Relaxed surfaces of AlSiRb (P4/nmm)

Miller indices refer to the conventional cell with roughly a = 4.3 Å, c = 8.3 Å. A slab's termination, or an adsorbate's site, needn't be the most stable one. Unless it was free, the lattice is the bulk crystal's, which may come from another functional.

A (001) slab (4 Al, 4 Rb and 4 Si atoms), relaxed in r2SCAN+rVV10:
12
Lattice="4.2797 0 0 0 4.2797 0 0 0 30.5596" pbc="T T F"
Rb 3.21 3.21 7.865
Si 1.07 1.07 9.514
Al 3.21 1.07 10.966
Al 1.07 3.21 10.966
Si 3.21 3.21 12.428
Rb 1.07 1.07 13.998
Rb 3.21 3.21 16.561
Si 1.07 1.07 18.131
Al 3.21 1.07 19.594
Al 1.07 3.21 19.594
Si 3.21 3.21 21.045
Rb 1.07 1.07 22.695

A (111) slab (10 Al, 10 Rb and 10 Si atoms), relaxed in r2SCAN+rVV10:
30
Lattice="6.0524 0 0 3.0262 9.1129 0 0 0 29.206" pbc="T T F"
Rb 3.026 1.988 7.411
Si 6.052 0.832 8.056
Rb 6.052 4.893 8.942
Al 4.377 8.327 9.232
Al 7.728 8.327 9.232
Si 3.026 6.299 9.86
Si 6.052 9.076 10.954
Rb 6.052 1.567 11.509
Al 4.522 7.132 11.844
Al 7.582 7.132 11.844
Rb 3.026 3.722 11.986
Si 6.052 5.246 12.651
Si 3.026 8.023 13.764
Rb 3.026 0.368 14.271
Al 4.538 6.098 14.603
Al 7.567 6.098 14.603
Rb 6.052 2.715 14.935
Si 3.026 4.173 15.441
Si 6.052 6.95 16.555
Rb 3.026 8.474 17.22
Al 4.522 5.065 17.362
Al 7.582 5.065 17.362
Rb 3.026 1.516 17.697
Si 6.052 3.12 18.252
Si 3.026 5.897 19.346
Al 1.676 3.869 19.974
Al 4.377 3.869 19.974
Rb 6.052 7.303 20.264
Si 3.026 2.252 21.15
Rb 6.052 1.095 21.795

A (100) slab (8 Al, 8 Rb and 8 Si atoms), relaxed in r2SCAN+rVV10:
24
Lattice="4.2797 0 0 0 8.5958 0 0 0 30.879" pbc="T T F"
Rb 3.21 5.892 7.491
Si 3.21 1.506 7.995
Al 1.07 0.315 8.268
Al 3.21 0.04 10.141
Rb 1.07 3.24 10.111
Si 1.07 7.124 10.053
Al 1.07 0.011 12.245
Rb 3.21 5.579 12.215
Si 3.21 1.479 12.274
Al 3.21 0.002 14.389
Rb 1.07 3.049 14.39
Si 1.07 7.126 14.353
Si 3.21 1.47 16.526
Rb 3.21 5.546 16.489
Al 1.07 8.594 16.49
Si 1.07 7.116 18.605
Al 3.21 8.585 18.634
Rb 1.07 3.017 18.664
Al 1.07 8.556 20.738
Si 3.21 1.472 20.826
Rb 3.21 5.355 20.768
Al 3.21 8.281 22.611
Si 1.07 7.089 22.884
Rb 1.07 2.704 23.388

A (201) slab (10 Al, 10 Rb and 10 Si atoms), relaxed in r2SCAN+rVV10:
30
Lattice="4.2797 0 0 0 17.7162 0 0 0 25.6708" pbc="T T F"
Rb 1.07 6.189 7.524
Si 3.21 15.986 8.29
Rb 3.21 2.031 9.04
Al 1.07 16.882 9.022
Al 3.21 8.455 9.124
Si 1.07 9.632 9.139
Rb 1.07 13.307 9.075
Si 3.21 6.236 10.318
Al 3.21 16.548 10.821
Al 1.07 7.659 10.862
Si 1.07 0.304 11.276
Rb 3.21 10.673 11.684
Rb 1.07 4.051 11.894
Si 3.21 14.524 12.359
Al 1.07 15.948 12.804
Al 3.21 7.008 12.866
Si 1.07 8.432 13.311
Rb 3.21 1.188 13.776
Rb 1.07 12.283 13.987
Si 3.21 4.936 14.394
Al 1.07 6.408 14.85
Al 3.21 15.297 14.809
Si 1.07 16.719 15.352
Si 3.21 13.324 16.532
Al 1.07 14.501 16.547
Rb 1.07 3.209 16.631
Al 3.21 6.074 16.649
Rb 3.21 9.649 16.596
Si 1.07 6.97 17.381
Rb 3.21 16.767 18.147

A (102) slab (10 Al, 10 Rb and 10 Si atoms), relaxed in r2SCAN+rVV10:
30
Lattice="4.2797 0 0 0 12.1306 0 0 0 31.6003" pbc="T T F"
Si 3.21 2.749 8.127
Rb 1.07 12.126 8.147
Al 1.07 3.361 9.14
Rb 3.21 5.868 10.448
Al 3.21 2.3 10.657
Si 3.21 11.922 11.076
Rb 1.07 9.36 11.39
Si 1.07 3.427 11.672
Al 1.07 0.839 12.106
Al 3.21 11.428 13.606
Si 3.21 8.884 14.016
Rb 3.21 2.981 14.251
Rb 1.07 6.252 14.287
Si 1.07 0.347 14.63
Al 1.07 9.93 15.055
Al 3.21 8.394 16.545
Si 3.21 5.846 16.97
Rb 1.07 3.213 17.349
Rb 3.21 12.073 17.314
Si 1.07 9.441 17.585
Al 1.07 6.896 17.994
Al 3.21 5.355 19.494
Si 3.21 2.767 19.928
Rb 3.21 8.964 20.211
Si 1.07 6.402 20.524
Al 1.07 3.893 20.943
Rb 1.07 0.325 21.152
Al 3.21 2.833 22.461
Si 1.07 3.445 23.473
Rb 3.21 6.199 23.453

A (112) slab (10 Al, 10 Rb and 10 Si atoms), relaxed in r2SCAN+rVV10:
30
Lattice="6.0524 0 0 0 10.5128 0 0 0 26.8142" pbc="T T F"
Rb 0 10.16 7.713
Rb 0 4.072 7.76
Si 3.026 8.994 8.127
Al 1.675 7.147 8.892
Al 4.377 7.147 8.892
Si 3.026 5.034 8.979
Rb 3.026 1.867 10.174
Si 0 7.409 10.757
Al 1.529 5.299 11.093
Al 4.523 5.299 11.093
Si 0 3.271 11.293
Rb 3.026 8.755 11.684
Rb 0 0.209 12.611
Si 3.026 5.626 13.165
Al 1.517 3.544 13.407
Al 4.535 3.544 13.407
Si 3.026 1.462 13.649
Rb 0 6.879 14.203
Rb 3.026 8.845 15.131
Si 0 3.816 15.521
Al 1.529 1.789 15.721
Al 4.523 1.789 15.721
Si 0 10.191 16.057
Rb 3.026 5.221 16.64
Si 3.026 2.053 17.835
Al 1.675 10.453 17.922
Al 4.377 10.453 17.922
Si 3.026 8.607 18.687
Rb 0 3.015 19.054
Rb 0 7.44 19.101

A (103) slab (10 Al, 10 Rb and 10 Si atoms), relaxed in r2SCAN+rVV10 with the first 12 atoms held:
30
Lattice="4.2797 0 0 0 15.4509 0 0 0 29.272" pbc="T T F"
Rb 1.07 10.545 12.712
Si 3.21 13.2 12.832
Al 3.21 0.337 12.85
Al 1.07 14.009 14.041
Si 1.07 1.146 14.059
Rb 3.21 3.802 14.179
Rb 1.07 6.988 15.093
Si 3.21 9.644 15.213
Al 3.21 12.231 15.231
Al 1.07 10.453 16.422
Si 1.07 13.041 16.44
Rb 3.21 0.245 16.56
Rb 1.07 1.997 7.657
Si 3.21 4.714 8.107
Al 1.07 5.123 9.222
Rb 1.07 13.987 10.258
Si 3.21 1.216 10.445
Al 3.21 3.769 10.498
Rb 3.21 7.297 11.058
Al 1.07 2.066 11.651
Si 1.07 4.684 11.714
Si 3.21 6.106 17.558
Al 3.21 8.724 17.621
Rb 1.07 3.493 18.214
Al 1.07 7.021 18.774
Si 1.07 9.574 18.827
Rb 3.21 12.254 19.014
Al 3.21 5.667 20.05
Si 1.07 6.076 21.165
Rb 3.21 8.793 21.615

A (103) slab (16 Al, 16 Rb and 16 Si atoms), relaxed in r2SCAN+rVV10 with the first 12 atoms held:
48
Lattice="4.2797 0 0 0 15.4509 0 0 0 36.4148" pbc="T T F"
Al 1.07 10.453 16.422
Si 1.07 13.041 16.44
Rb 3.21 0.245 16.56
Rb 1.07 3.432 17.474
Si 3.21 6.087 17.593
Al 3.21 8.675 17.612
Al 1.07 6.897 18.803
Si 1.07 9.485 18.821
Rb 3.21 12.14 18.941
Rb 1.07 15.327 19.855
Si 3.21 2.531 19.974
Al 3.21 5.119 19.993
Rb 1.07 2.058 7.708
Si 3.21 4.771 8.199
Al 1.07 5.165 9.318
Rb 1.07 14.014 10.268
Si 3.21 1.241 10.482
Al 3.21 3.793 10.579
Rb 3.21 7.332 11.147
Al 1.07 2.073 11.7
Si 1.07 4.697 11.805
Rb 1.07 10.595 12.709
Si 3.21 13.195 12.848
Al 3.21 0.307 12.872
Si 1.07 1.145 14.092
Al 1.07 14.012 14.051
Rb 3.21 3.798 14.264
Rb 1.07 6.989 15.027
Si 3.21 9.641 15.202
Al 3.21 12.221 15.234
Al 1.07 3.351 21.181
Si 1.07 5.931 21.213
Rb 3.21 8.582 21.387
Rb 1.07 11.774 22.151
Si 3.21 14.427 22.323
Al 3.21 1.56 22.364
Al 1.07 15.265 23.543
Si 1.07 2.377 23.567
Rb 3.21 4.977 23.706
Si 3.21 10.875 24.61
Al 3.21 13.499 24.715
Rb 1.07 8.24 25.268
Al 1.07 11.779 25.836
Si 1.07 14.33 25.933
Rb 3.21 1.558 26.147
Al 3.21 10.407 27.097
Si 1.07 10.801 28.216
Rb 3.21 13.514 28.706

A (223) slab (16 Al, 16 Rb and 16 Si atoms), relaxed in r2SCAN+rVV10 with the first 20 atoms held:
48
Lattice="6.0524 0 0 3.0262 19.4414 0 0 0 26.583" pbc="T T F"
Al 4.539 16.615 11.284
Al 7.566 16.615 11.284
Rb 6.052 0.561 11.362
Si 6.052 14.622 11.943
Si 6.052 8.181 11.964
Rb 3.026 2.8 12.545
Al 1.513 6.188 12.622
Al 4.539 6.188 12.622
Rb 3.026 9.575 12.7
Si 6.052 4.194 13.281
Si 3.026 17.195 13.302
Rb 6.052 11.814 13.883
Al 4.539 15.202 13.96
Al 7.566 15.202 13.96
Rb 6.052 18.59 14.038
Si 3.026 6.768 14.64
Si 3.026 13.209 14.619
Rb 6.052 1.387 15.221
Al 1.513 4.775 15.298
Al 4.539 4.775 15.298
Rb 3.026 1.69 7.515
Si 6.052 0.376 7.817
Rb 6.052 14.83 8.226
Al 4.373 18.088 8.816
Al 7.732 18.088 8.816
Rb 6.052 10.579 9.036
Si 3.026 9.299 9.127
Si 3.026 16.002 9.261
Rb 6.052 4.203 9.551
Al 1.672 7.582 10.146
Al 4.38 7.582 10.146
Si 3.026 5.51 10.597
Si 6.052 18.638 10.617
Rb 3.026 13.1 11.042
Rb 6.052 8.29 15.541
Si 3.026 2.752 15.966
Si 6.052 15.88 15.986
Al 4.698 13.807 16.437
Al 7.407 13.807 16.437
Rb 3.026 17.187 17.032
Si 6.052 5.388 17.322
Rb 3.026 10.811 17.547
Si 6.052 12.091 17.456
Al 1.347 3.302 17.767
Al 4.706 3.302 17.767
Rb 3.026 6.56 18.357
Si 6.052 1.572 18.766
Rb 3.026 0.258 19.068

A (113) slab (10 Al, 10 Rb and 10 Si atoms), relaxed in r2SCAN+rVV10 with the first 8 atoms held:
30
Lattice="6.0524 0 0 3.0262 12.5024 0 0 0 26.5451" pbc="T T F"
Rb 3.026 10.834 12.111
Rb 3.026 6.896 12.353
Al 1.513 1.515 13.273
Al 4.539 1.515 13.273
Si 3.026 3.614 13.289
Si 6.052 11.918 13.256
Rb 6.052 8.636 14.192
Rb 6.052 4.698 14.434
Rb 6.052 2.736 7.741
Si 3.026 7.662 8.837
Si 3.026 3.605 9.07
Rb 6.052 8.884 9.208
Al 1.677 5.715 9.295
Al 4.375 5.715 9.295
Rb 3.026 0.363 9.955
Si 6.052 1.546 11.15
Al 1.526 3.588 11.205
Al 4.527 3.588 11.205
Si 6.052 5.727 11.18
Al 4.552 11.944 15.34
Al 7.553 11.944 15.34
Si 6.052 1.484 15.395
Si 3.026 9.805 15.365
Rb 3.026 2.667 16.59
Al 4.704 9.817 17.25
Al 7.401 9.817 17.25
Rb 3.026 6.648 17.337
Si 6.052 11.927 17.475
Si 6.052 7.87 17.708
Rb 6.052 0.294 18.805
